Relaxed structures from a DFT study of interstitial H in amorphous In-Ga-Zn oxide (In:Ga:Zn = 2:2:1)

They can include metastable forms and reference structures, such as a clean host or a free molecule. Learned potentials proposed many of the starting structures, and made any amorphous part.

A periodic cell (Ga28In28O98Zn14), relaxed in r2SCAN:
168
Lattice="12.8194 0 0 0 12.8194 0 0 0 12.8194" pbc="T T T"
Zn 3.697 11.801 0.124
O 5.07 2.703 0.332
O 6.895 6.005 0.374
O 10.92 2.018 0.58
O 3.464 9.863 0.59
Ga 11.878 5.24 0.741
O 12.252 9.322 0.66
In 1.39 9.824 0.662
O 0.409 6.558 0.782
O 5.357 12.683 0.782
O 10.559 6.551 0.883
In 0.351 0.163 1.129
O 2.534 4.134 1.165
Zn 9.082 9.546 1.186
O 8.687 4.004 1.293
Zn 6.23 8.17 1.27
Ga 6.607 11.366 1.259
In 2.558 6.313 1.387
O 11.324 11.877 1.43
In 9.586 0.291 1.48
Ga 11.707 7.832 1.588
O 2.134 11.873 1.634
In 8.616 6.105 1.701
O 8.033 8.105 1.739
O 3.163 1.622 1.869
Ga 5.12 1.438 2.033
O 6.983 1.556 1.961
O 8.342 11.429 2
O 4.599 7.581 2.138
O 5.758 10.039 2.121
O 11.982 4.278 2.25
O 2.04 8.434 2.22
Ga 3.987 9.322 2.334
Ga 11.408 2.529 2.461
O 10.482 9.013 2.519
O 0.087 1.444 2.682
Ga 3.124 3.499 2.812
In 7.358 3.34 2.871
Ga 2.814 0.103 2.969
O 9.876 1.563 3.031
Zn 11.406 10.689 2.997
O 6.999 5.463 3.238
O 4.998 3.017 3.265
O 3.321 5.487 3.252
Zn 5.278 6.315 3.432
O 12.348 7.33 3.382
O 4.607 0.113 3.46
O 9.816 5.985 3.624
Ga 0.944 8.493 3.715
O 0.305 10.207 3.874
Zn 8.445 11.234 3.942
O 3.778 10.11 4.057
In 11.86 5.194 4.181
In 10.193 7.992 4.291
O 2.447 2.717 4.387
O 11.605 2.985 4.458
O 8.522 3.697 4.529
O 10.162 10.815 4.529
O 1.855 12.772 4.496
Ga 8.239 5.609 4.745
O 6.85 11.746 4.733
In 0.484 1.628 4.779
Ga 2.526 6.078 4.83
Ga 5.013 11.408 4.811
In 4.69 1.886 5.036
O 8.299 7.525 5.032
O 2.172 7.9 4.965
In 9.767 2.158 5.066
O 0.973 5.178 5.117
O 5.21 7.388 5.121
Ga 0.805 11.426 5.181
Ga 3.925 8.749 5.406
O 12.219 12.643 5.411
O 6.737 1.906 5.67
O 9.162 0.29 5.829
Ga 7.25 0.184 6.047
O 3.618 5.257 6.047
In 6.916 8.633 5.991
Ga 10.614 11.948 5.967
O 4.639 12.784 5.994
O 11.084 5.471 6.099
O 11.154 8.375 6.069
O 5.267 9.931 6.184
In 2.105 3.728 6.336
O 7.25 5.205 6.291
O 0.299 2.651 6.695
Zn 7.613 3.374 6.733
O 1.411 10.527 6.66
O 3.75 2.401 6.84
O 8.349 9.92 6.798
In 5.387 5.9 6.883
O 9.71 2.997 7.035
Zn 11.536 3.801 6.976
O 3.373 8.33 7.158
Ga 10.025 9.316 7.197
O 1.885 0.413 7.441
O 10.983 10.881 7.418
Ga 3.741 0.495 7.479
In 11.578 6.833 7.544
Ga 1.672 8.865 7.492
O 6.918 12.488 7.746
O 6.384 7.576 7.799
O 11.226 0.777 8.332
Zn 0.299 1.35 8.268
Ga 1.813 11.561 8.31
O 2.248 4.273 8.353
O 9.882 7.899 8.445
O 0.329 7.959 8.367
Zn 7.817 10.905 8.416
O 5.486 4.54 8.508
In 4.826 9.064 8.467
O 7.406 2.647 8.645
O 3.714 11.692 8.605
O 11.932 4.967 8.703
In 9.604 1.954 8.833
Zn 8.025 7.06 8.804
In 3.975 3.164 8.858
O 4.733 1.217 8.974
Ga 6.772 0.907 9.115
O 1.925 9.839 9.106
In 11.263 11.768 9.349
O 6.378 10.012 9.406
Ga 0.792 4.386 9.464
O 8.538 5.241 9.463
O 0.557 12.284 9.496
O 8.524 0.474 9.749
Ga 6.969 4.232 9.733
O 9.298 10.596 9.658
O 0.365 2.624 9.842
O 4.022 7.68 9.841
Ga 0.55 9.041 10.01
Ga 4.353 12.415 10.213
In 10.505 5.199 10.316
O 11.846 9.919 10.457
O 10.153 3.009 10.606
O 1.444 5.657 10.587
In 3.59 5.725 10.621
In 9.99 8.719 10.587
O 6.116 0.066 10.694
O 8.125 7.728 10.681
O 11.336 7.069 10.803
O 3.566 3.609 10.869
O 5.855 5.488 10.856
Zn 1.333 0.014 11.126
Ga 6.161 10.098 11.204
O 4.389 10.725 11.177
In 8.865 11.918 11.294
O 7.215 3.175 11.415
O 10.958 12.422 11.4
O 3.226 0.368 11.531
In 12.043 2.381 11.565
Zn 0.339 6.816 11.617
Ga 6.772 6.939 11.599
O 1.429 8.579 11.575
In 3.62 8.634 11.638
O 11.803 4.47 11.935
O 5.807 8.479 12.093
In 6.426 1.309 12.328
O 9.848 10.055 12.337
O 0.957 1.54 12.436
In 9.1 2.878 12.449
Ga 11.576 10.833 12.359
O 7.266 10.945 12.361
O 0.564 11.481 12.394
O 3.512 6.691 12.462
O 8.475 0.801 12.607
In 2.939 2.538 12.591
Zn 6.009 4.365 12.591

A periodic cell (Ga28HIn28O98Zn14, charge +1), relaxed in r2SCAN:
169
Lattice="12.8194 0 0 0 12.8194 0 0 0 12.8194" pbc="T T T"
Zn 3.697 11.699 0.019
O 4.998 2.596 0.46
In 1.342 9.691 0.482
O 3.418 9.72 0.5
O 10.774 2.043 0.578
Ga 11.839 5.159 0.672
O 0.384 6.422 0.663
O 12.203 9.308 0.742
O 5.371 12.64 0.669
O 10.558 6.519 0.769
O 7.846 7.776 0.861
O 8.404 4.133 1.034
Zn 9.062 9.441 0.963
Ga 6.738 11.42 0.974
In 0.414 0.098 1.214
O 2.515 3.884 1.291
In 2.377 6.014 1.29
O 11.291 11.897 1.362
In 9.502 0.299 1.524
O 2.191 11.779 1.522
Ga 11.614 7.791 1.613
In 8.754 6.048 1.724
O 8.371 11.309 1.838
O 7 1.48 2.003
O 5.726 10.238 2.001
O 3.274 1.423 2.102
O 4.952 7.621 2.086
O 2.005 8.161 2.093
Ga 5.179 1.239 2.163
O 11.798 4.285 2.249
Ga 3.772 8.993 2.2
Zn 6.657 8.426 2.393
O 10.244 8.887 2.424
Ga 11.346 2.507 2.529
H 5.339 10.912 2.623
O 0.046 1.456 2.677
In 7.248 3.4 2.656
Ga 3.106 3.229 2.932
Zn 11.309 10.562 2.873
Ga 2.968 12.564 2.986
O 9.811 1.563 3.072
O 6.911 5.564 3.103
O 3.205 5.585 3.27
O 12.354 7.278 3.266
O 4.791 12.371 3.253
O 5.057 2.959 3.403
Zn 5.091 6.251 3.452
O 9.697 6.102 3.565
Ga 0.915 8.472 3.617
O 0.285 10.198 3.655
O 3.454 9.86 3.774
O 7.769 8.992 3.862
Zn 8.335 10.879 3.854
In 11.779 5.273 4.154
O 8.506 3.794 4.253
In 9.724 8.049 4.344
O 10.172 10.928 4.401
O 1.938 12.719 4.425
O 2.25 2.857 4.489
O 11.534 2.987 4.524
Ga 7.984 5.484 4.75
O 7.182 12.128 4.697
In 0.509 1.645 4.784
Ga 2.357 6.152 4.848
Ga 5.385 11.818 4.946
Ga 0.828 11.382 4.984
In 9.6 2.272 5.1
O 5.203 7.446 5.06
O 1.847 7.949 5.134
O 0.839 5.237 5.224
Ga 4.054 8.942 5.237
O 12.333 12.643 5.324
In 5.432 2.699 5.46
O 8.313 6.995 5.684
O 4.872 0.513 5.828
O 5.375 10.179 5.765
Ga 10.739 11.938 5.846
O 7.346 2.033 5.915
O 11.032 8.382 5.902
In 6.945 8.606 5.885
O 6.52 4.681 6.045
O 9.494 0.431 6.143
O 10.973 5.443 6.053
O 3.46 5.465 6.147
Ga 7.649 0.24 6.187
In 2.111 3.824 6.432
O 1.409 10.532 6.492
O 8.354 9.941 6.713
O 0.35 2.683 6.755
O 3.935 2.711 6.886
Zn 11.597 3.828 6.881
In 5.213 6.125 7.008
O 3.519 8.506 6.97
Ga 1.673 8.752 7.041
Ga 10.038 9.357 7.132
O 9.669 3.148 7.154
Zn 7.749 3.63 7.202
O 1.976 0.455 7.288
Ga 3.777 0.714 7.257
O 11.092 10.851 7.3
In 11.554 6.856 7.396
O 6.415 7.625 7.736
O 6.931 12.549 7.767
O 0.421 7.895 8.123
Ga 1.904 11.537 8.085
O 11.434 0.702 8.316
Zn 0.457 1.341 8.271
Zn 7.73 10.835 8.34
O 9.925 7.95 8.382
O 3.8 11.639 8.401
O 2.353 4.227 8.544
O 11.947 4.943 8.634
In 4.333 9.439 8.644
In 9.865 1.855 8.749
O 6.699 2.905 8.735
Zn 7.993 7.178 8.771
O 2.055 9.756 8.829
O 4.527 1.188 8.927
In 4.259 3.234 8.947
Ga 6.73 1.032 9.088
O 5.226 5.114 9.063
O 6.241 10.008 9.248
In 11.435 11.663 9.246
O 8.475 5.244 9.303
O 0.742 12.214 9.392
Ga 0.729 4.301 9.461
O 9.323 10.709 9.522
O 8.477 0.768 9.73
O 3.846 7.705 9.792
Ga 0.706 8.961 9.771
O 0.355 2.545 9.891
Ga 6.926 4.485 10.016
Ga 4.287 12.464 10.089
In 10.482 5.163 10.206
O 11.976 9.828 10.22
In 3.385 5.717 10.339
In 10.099 8.764 10.45
O 10.116 3.002 10.524
O 6.059 0.119 10.595
O 1.331 5.559 10.625
O 8.235 7.828 10.636
O 11.293 7.013 10.72
Ga 6.08 10.164 11.036
O 4.294 10.776 11.038
O 3.844 3.665 11.058
In 8.905 12.027 11.121
Zn 1.308 12.784 11.103
O 11.015 12.469 11.271
O 7.091 3.122 11.404
O 1.44 8.489 11.439
O 3.205 0.384 11.505
Zn 0.231 6.824 11.538
In 11.978 2.285 11.593
O 6.464 5.649 11.574
In 3.705 8.347 11.745
O 11.731 4.382 11.884
Ga 7.071 7.352 11.944
O 5.765 8.617 11.979
O 7.319 10.942 12.117
O 9.91 10.077 12.197
In 6.343 1.311 12.272
In 9.013 2.842 12.335
Zn 5.391 4.248 12.318
O 3.553 6.36 12.434
Ga 11.53 10.953 12.424
O 0.53 11.44 12.37
O 0.929 1.468 12.475
O 8.403 0.751 12.584
In 2.924 2.379 12.623

A periodic cell (Ga28HIn28O98Zn14, charge +1), relaxed in HSE06:
169
Lattice="12.8194 0 0 0 12.8194 0 0 0 12.8194" pbc="T T T"
Zn 3.699 11.704 0.023
O 4.984 2.583 0.44
In 1.33 9.671 0.454
O 3.398 9.71 0.5
O 10.797 2.066 0.554
Ga 11.855 5.177 0.687
O 0.415 6.408 0.659
O 5.384 12.639 0.672
O 10.575 6.526 0.791
O 12.212 9.319 0.8
O 7.85 7.747 0.865
O 8.421 4.13 1.032
Zn 9.077 9.416 0.974
Ga 6.753 11.42 0.959
In 0.422 0.097 1.206
O 2.533 3.874 1.294
In 2.379 5.999 1.303
O 11.296 11.906 1.365
In 9.521 0.287 1.524
O 2.189 11.788 1.517
Ga 11.609 7.799 1.645
In 8.77 6.035 1.723
O 8.376 11.313 1.83
O 6.981 1.501 1.978
O 5.74 10.244 1.983
O 3.279 1.409 2.099
O 4.95 7.634 2.094
O 1.995 8.164 2.094
Ga 5.175 1.227 2.163
O 11.815 4.284 2.249
Ga 3.748 8.981 2.204
Zn 6.656 8.434 2.384
Ga 11.348 2.511 2.51
O 10.24 8.878 2.455
In 7.264 3.393 2.645
H 5.35 10.902 2.608
O 0.029 1.44 2.668
Ga 3.107 3.192 2.925
Zn 11.32 10.554 2.886
O 9.799 1.589 3.034
Ga 2.969 12.554 2.986
O 6.899 5.534 3.094
O 3.198 5.61 3.269
O 12.372 7.267 3.269
O 4.789 12.368 3.256
O 5.047 2.935 3.41
Zn 5.085 6.257 3.449
O 9.705 6.08 3.551
Ga 0.921 8.474 3.622
O 0.285 10.193 3.687
O 3.454 9.842 3.778
O 7.769 8.983 3.869
Zn 8.336 10.871 3.858
In 11.799 5.269 4.148
O 8.485 3.775 4.259
In 9.698 8.004 4.347
O 10.172 10.984 4.382
O 1.927 12.717 4.411
O 2.236 2.843 4.475
O 11.527 2.983 4.507
Ga 7.934 5.455 4.745
O 7.189 12.13 4.709
In 0.496 1.647 4.769
Ga 2.362 6.156 4.855
Ga 5.398 11.817 4.943
Ga 0.828 11.391 4.997
In 9.612 2.276 5.082
O 5.199 7.44 5.07
O 1.837 7.944 5.144
O 0.858 5.215 5.198
Ga 4.073 8.947 5.242
O 12.342 12.655 5.342
In 5.423 2.667 5.45
O 8.292 6.967 5.653
O 5.4 10.172 5.738
O 4.864 0.492 5.841
Ga 10.739 11.957 5.838
O 7.326 2.026 5.915
O 10.99 8.388 5.893
In 6.943 8.582 5.888
O 6.508 4.663 6.034
O 11.015 5.465 6.043
O 9.497 0.453 6.11
Ga 7.66 0.245 6.192
O 3.454 5.47 6.159
In 2.112 3.811 6.406
O 1.393 10.548 6.51
O 0.344 2.683 6.735
O 8.331 9.916 6.723
O 3.94 2.708 6.873
Zn 11.594 3.841 6.882
In 5.219 6.098 7.003
O 3.516 8.554 6.972
Ga 1.671 8.767 7.026
Ga 10.022 9.367 7.131
O 9.673 3.134 7.157
Zn 7.741 3.596 7.185
O 1.981 0.461 7.309
Ga 3.778 0.716 7.27
O 11.053 10.871 7.298
In 11.551 6.88 7.385
O 6.438 7.572 7.716
O 6.968 12.571 7.785
O 0.421 7.906 8.099
Ga 1.894 11.548 8.1
Zn 0.437 1.348 8.263
Zn 7.704 10.82 8.341
O 11.414 0.706 8.35
O 9.936 7.955 8.379
O 3.786 11.654 8.436
O 2.338 4.187 8.507
O 11.941 4.96 8.631
In 4.285 9.459 8.675
In 9.879 1.887 8.783
O 6.723 2.919 8.751
Zn 8.005 7.165 8.781
O 2.049 9.762 8.834
O 4.535 1.207 8.925
In 4.229 3.24 8.939
Ga 6.747 1.052 9.103
O 5.206 5.1 9.063
O 6.204 9.997 9.243
In 11.421 11.658 9.247
O 8.491 5.246 9.343
Ga 0.734 4.315 9.428
O 0.724 12.214 9.393
O 9.301 10.706 9.531
O 8.491 0.803 9.754
O 3.851 7.718 9.822
Ga 0.698 8.956 9.758
O 0.342 2.572 9.888
Ga 6.939 4.474 10.022
Ga 4.295 12.488 10.104
In 10.495 5.181 10.207
O 11.965 9.815 10.174
In 3.404 5.729 10.353
In 10.101 8.764 10.449
O 6.057 0.163 10.606
O 10.138 3.033 10.551
O 1.354 5.589 10.56
O 8.239 7.835 10.64
O 11.291 7.019 10.728
Ga 6.08 10.155 11.033
O 3.824 3.674 11.051
O 4.314 10.8 11.058
In 8.899 12.037 11.108
Zn 1.294 12.776 11.107
O 10.988 12.417 11.271
O 7.104 3.121 11.425
O 1.43 8.491 11.428
O 3.191 0.391 11.501
Zn 0.242 6.801 11.533
In 12.019 2.365 11.614
O 6.456 5.646 11.562
In 3.716 8.337 11.771
O 11.769 4.433 11.883
Ga 7.076 7.343 11.939
O 5.774 8.612 11.977
O 7.32 10.958 12.094
O 9.929 10.03 12.21
In 6.362 1.315 12.297
In 9.025 2.832 12.339
Zn 5.391 4.231 12.301
O 3.537 6.364 12.445
Ga 11.511 10.959 12.444
O 0.516 11.431 12.378
O 0.932 1.476 12.477
O 8.42 0.751 12.599
In 2.929 2.378 12.614

A periodic cell (Ga28HIn28O98Zn14, charge +1), relaxed in r2SCAN:
169
Lattice="12.8194 0 0 0 12.8194 0 0 0 12.8194" pbc="T T T"
Zn 3.662 11.791 0.093
O 4.974 2.531 0.324
O 10.817 2.115 0.574
O 3.493 9.853 0.604
Ga 11.952 5.172 0.677
O 0.427 6.526 0.734
In 1.419 9.792 0.67
O 10.607 6.478 0.797
O 12.264 9.363 0.804
O 5.338 12.623 0.761
O 7.85 7.707 0.88
Zn 9 9.444 0.966
O 8.343 4.149 1.089
In 0.367 0.146 1.171
O 2.498 4.089 1.177
Ga 6.633 11.344 1.183
In 2.516 6.247 1.337
O 11.31 11.896 1.37
In 9.518 0.244 1.522
Ga 11.688 7.783 1.576
O 2.146 11.858 1.625
In 8.814 6.038 1.78
O 6.967 1.54 1.901
O 3.119 1.605 1.914
O 8.364 11.303 1.916
Ga 5.099 1.378 2.01
O 4.887 7.622 2.247
O 2.126 8.33 2.185
O 5.82 10.116 2.199
O 11.836 4.325 2.262
O 10.262 8.851 2.348
Ga 4.077 9.273 2.294
Zn 6.695 8.35 2.389
Ga 11.376 2.536 2.466
O 0.084 1.501 2.663
In 7.234 3.366 2.782
Ga 3.094 3.454 2.826
Zn 11.349 10.532 2.808
Ga 2.828 0.062 2.985
O 9.868 1.546 3.015
O 5.009 3.028 3.226
O 7.009 5.579 3.184
O 3.286 5.484 3.258
O 12.344 7.326 3.326
O 4.621 0.116 3.451
Zn 5.177 6.214 3.524
Ga 0.964 8.46 3.644
O 9.71 6.15 3.676
O 0.286 10.169 3.754
Zn 8.258 10.765 3.847
O 7.841 8.799 3.944
O 3.813 10.086 4.026
In 11.823 5.264 4.191
O 8.594 3.712 4.293
In 9.938 8.188 4.33
O 2.473 2.716 4.436
O 10.139 10.676 4.395
O 11.569 2.996 4.476
O 1.822 12.761 4.47
O 6.861 11.724 4.698
In 0.464 1.63 4.78
Ga 8.146 5.451 4.761
Ga 5.034 11.399 4.823
Ga 2.471 6.08 4.851
In 4.756 1.894 5.022
In 9.708 2.143 5.036
O 2.152 7.909 4.952
O 0.935 5.166 5.141
Ga 0.759 11.389 5.077
O 5.235 7.363 5.169
O 12.186 12.613 5.304
Ga 3.939 8.744 5.384
O 6.837 1.862 5.547
O 9.218 0.263 5.814
O 8.498 7.038 5.818
Ga 10.59 11.848 5.785
In 6.949 8.635 5.898
Ga 7.332 0.135 5.974
O 11.098 8.371 6.029
O 4.631 12.813 5.975
O 6.875 4.906 6.075
O 3.551 5.321 6.124
O 11.038 5.47 6.109
O 5.262 9.928 6.194
In 2.141 3.713 6.385
H 8.914 6.731 6.634
O 1.406 10.555 6.586
O 0.308 2.675 6.694
Zn 7.502 3.268 6.785
O 8.374 9.894 6.778
O 3.902 2.498 6.862
Zn 11.513 3.782 6.921
O 9.615 3.028 6.99
In 5.333 5.949 6.974
O 3.371 8.322 7.13
Ga 10.059 9.345 7.232
O 11.016 10.915 7.332
O 1.91 0.5 7.398
Ga 1.675 8.898 7.428
Ga 3.764 0.57 7.463
In 11.623 6.844 7.516
O 6.968 12.569 7.711
O 6.404 7.601 7.796
Ga 1.828 11.609 8.217
Zn 0.329 1.391 8.277
O 0.345 7.995 8.332
O 11.245 0.889 8.389
O 9.906 7.904 8.44
In 4.826 9.1 8.413
Zn 7.811 10.936 8.351
O 2.298 4.192 8.451
O 3.711 11.76 8.558
O 7.274 2.752 8.665
O 11.944 4.951 8.678
In 9.582 2.012 8.806
In 4.097 3.226 8.926
O 5.406 4.877 8.93
O 4.723 1.266 9.008
Zn 7.939 7.189 8.964
O 1.956 9.884 9.029
Ga 6.754 0.947 9.113
O 6.361 10.08 9.338
In 11.294 11.817 9.264
O 8.572 5.329 9.432
O 0.582 12.304 9.432
Ga 0.763 4.349 9.483
O 9.348 10.676 9.569
O 8.493 0.59 9.778
O 3.983 7.715 9.802
O 0.383 2.594 9.893
Ga 7.062 4.344 9.879
Ga 0.617 9.099 9.979
Ga 4.297 12.449 10.191
In 10.54 5.232 10.311
O 11.905 9.975 10.418
In 3.514 5.811 10.505
In 10.088 8.775 10.517
O 6.091 0.006 10.647
O 10.076 3.075 10.599
O 1.427 5.649 10.567
O 11.382 7.093 10.78
O 8.228 7.867 10.754
O 3.816 3.745 11.027
Zn 1.286 0.01 11.104
Ga 6.117 10.226 11.129
O 4.316 10.784 11.153
In 8.917 11.958 11.235
O 11.017 12.507 11.342
O 7.1 3.065 11.352
O 3.179 0.419 11.518
In 11.944 2.296 11.54
O 6.4 5.638 11.483
Zn 0.353 6.854 11.579
O 1.457 8.594 11.56
In 3.687 8.615 11.666
O 11.883 4.429 11.866
Ga 7.003 7.31 11.99
O 5.769 8.639 12.001
Zn 5.527 4.133 12.232
In 6.413 1.207 12.31
O 9.91 10.101 12.253
Ga 11.605 10.908 12.34
O 7.311 10.965 12.289
O 0.892 1.515 12.449
In 8.998 2.869 12.422
O 3.547 6.641 12.448
O 0.593 11.464 12.396
O 8.473 0.774 12.604
In 2.856 2.465 12.612

A periodic cell (Ga28HIn28O98Zn14, charge +1), relaxed in HSE06:
169
Lattice="12.8194 0 0 0 12.8194 0 0 0 12.8194" pbc="T T T"
Zn 3.664 11.802 0.103
O 4.968 2.528 0.304
O 10.834 2.134 0.556
O 3.477 9.854 0.607
Ga 11.945 5.188 0.696
O 0.432 6.521 0.738
In 1.415 9.785 0.662
O 10.615 6.493 0.83
O 12.272 9.354 0.811
O 5.348 12.63 0.768
O 7.854 7.694 0.875
Zn 9.026 9.424 0.982
O 8.367 4.144 1.081
In 0.366 0.144 1.163
O 2.51 4.089 1.178
Ga 6.642 11.348 1.167
In 2.498 6.243 1.353
O 11.318 11.891 1.379
In 9.54 0.228 1.517
Ga 11.7 7.788 1.603
O 2.144 11.875 1.625
In 8.815 6.028 1.769
O 3.122 1.611 1.909
O 6.948 1.567 1.885
O 8.365 11.308 1.908
Ga 5.091 1.384 2.013
O 2.123 8.336 2.183
O 5.825 10.112 2.16
O 11.846 4.325 2.269
O 4.89 7.632 2.262
Ga 4.083 9.279 2.292
Zn 6.695 8.355 2.374
O 10.281 8.854 2.378
Ga 11.38 2.535 2.455
O 0.073 1.486 2.655
In 7.234 3.372 2.758
Ga 3.096 3.45 2.83
Zn 11.357 10.54 2.842
Ga 2.826 0.074 2.987
O 9.873 1.544 2.99
O 5 3.02 3.24
O 7.006 5.559 3.167
O 3.282 5.485 3.255
O 12.375 7.313 3.33
O 4.613 0.136 3.462
Zn 5.177 6.212 3.519
O 9.699 6.143 3.663
Ga 0.982 8.463 3.651
O 0.293 10.162 3.782
Zn 8.25 10.771 3.845
O 7.836 8.8 3.944
O 3.841 10.078 4.03
In 11.854 5.262 4.189
O 8.579 3.687 4.277
In 9.909 8.17 4.33
O 2.44 2.722 4.422
O 10.127 10.698 4.403
O 11.567 2.992 4.465
O 1.807 12.766 4.457
Ga 8.147 5.431 4.736
O 6.854 11.727 4.714
In 0.456 1.63 4.769
Ga 2.488 6.075 4.858
O 2.181 7.902 4.941
Ga 5.036 11.389 4.86
In 4.767 1.87 5.024
In 9.716 2.142 5.014
O 0.952 5.168 5.139
Ga 0.762 11.398 5.089
O 5.241 7.344 5.179
O 12.187 12.614 5.31
Ga 3.953 8.731 5.388
O 6.822 1.849 5.568
O 9.222 0.276 5.791
O 8.49 7.02 5.798
Ga 10.59 11.858 5.788
In 6.948 8.614 5.892
Ga 7.345 0.134 5.982
O 11.065 8.372 6.015
O 4.603 12.802 5.988
O 6.9 4.886 6.061
O 3.561 5.312 6.129
O 11.071 5.491 6.092
O 5.278 9.9 6.192
In 2.14 3.704 6.368
H 8.945 6.725 6.592
O 1.4 10.573 6.602
O 0.303 2.684 6.676
O 3.892 2.498 6.841
Zn 7.528 3.251 6.783
O 8.352 9.859 6.794
Zn 11.505 3.794 6.907
O 9.636 3.002 6.983
In 5.361 5.899 6.952
O 3.37 8.339 7.136
Ga 10.047 9.347 7.227
O 10.984 10.923 7.338
O 1.891 0.517 7.403
Ga 1.687 8.927 7.446
Ga 3.745 0.593 7.473
In 11.632 6.865 7.5
O 6.993 12.574 7.721
O 6.412 7.554 7.787
Ga 1.816 11.635 8.23
Zn 0.303 1.399 8.271
O 0.347 8.012 8.319
O 11.227 0.874 8.407
O 2.292 4.181 8.432
O 9.924 7.902 8.432
In 4.863 8.987 8.425
Zn 7.788 10.914 8.358
O 3.674 11.828 8.593
O 7.332 2.737 8.669
O 11.94 4.978 8.665
In 9.584 2.007 8.821
In 4.095 3.25 8.914
O 5.46 4.83 8.888
O 4.738 1.308 8.997
Zn 7.971 7.164 8.956
O 1.949 9.905 9.04
Ga 6.76 0.951 9.118
O 6.316 10.071 9.333
In 11.282 11.809 9.274
Ga 0.757 4.361 9.447
O 8.591 5.316 9.441
O 0.562 12.307 9.441
O 9.335 10.668 9.578
O 8.493 0.594 9.802
O 3.969 7.684 9.831
O 0.359 2.622 9.886
Ga 7.085 4.325 9.868
Ga 0.614 9.111 9.978
Ga 4.289 12.479 10.208
In 10.548 5.237 10.299
O 11.897 9.964 10.414
O 1.395 5.654 10.549
In 10.081 8.776 10.516
O 10.092 3.083 10.605
In 3.455 5.817 10.562
O 6.073 0.044 10.655
O 8.226 7.869 10.739
O 11.356 7.093 10.79
O 3.804 3.772 11.017
Zn 1.273 0.009 11.113
Ga 6.099 10.236 11.124
O 4.312 10.805 11.173
In 8.915 11.955 11.235
O 10.994 12.457 11.349
O 7.115 3.062 11.355
O 3.165 0.437 11.526
O 6.413 5.639 11.479
In 11.974 2.369 11.559
Zn 0.33 6.858 11.584
O 1.455 8.595 11.551
In 3.687 8.624 11.678
O 11.869 4.468 11.879
Ga 7.005 7.311 11.974
O 5.767 8.638 11.979
Zn 5.529 4.127 12.203
In 6.425 1.212 12.326
O 9.911 10.071 12.26
Ga 11.597 10.892 12.343
O 7.301 10.986 12.264
In 9.01 2.858 12.416
O 0.584 11.458 12.407
O 0.888 1.527 12.452
O 3.517 6.665 12.474
O 8.482 0.774 12.623
In 2.862 2.462 12.624
